Relaxed crystal structures

V3Zn2 (I4/mmm), relaxed in r2SCAN:
{"group": "I4/mmm", "cell": {"a": 2.559, "c": 20.95}, "sites": [["V", "2a", 0, 0, 0], ["V", "4e", 0, 0, 0.199], ["Zn", "4e", 0, 0, 0.4012]]}

V3Zn2 (I4/mmm), relaxed in r2SCAN:
{"group": "I4/mmm", "cell": {"a": 3.056, "c": 15.021}, "sites": [["V", "2a", 0, 0, 0], ["V", "4e", 0, 0, 0.4094], ["Zn", "4e", 0, 0, 0.2006]]}

V8Be (I4/mmm), relaxed in r2SCAN:
{"group": "I4/mmm", "cell": {"a": 8.657, "c": 3.081}, "sites": [["V", "8h", 0.339, 0.339, 0], ["V", "8i", 0.3279, 0, 0], ["Be", "2a", 0, 0, 0]]}
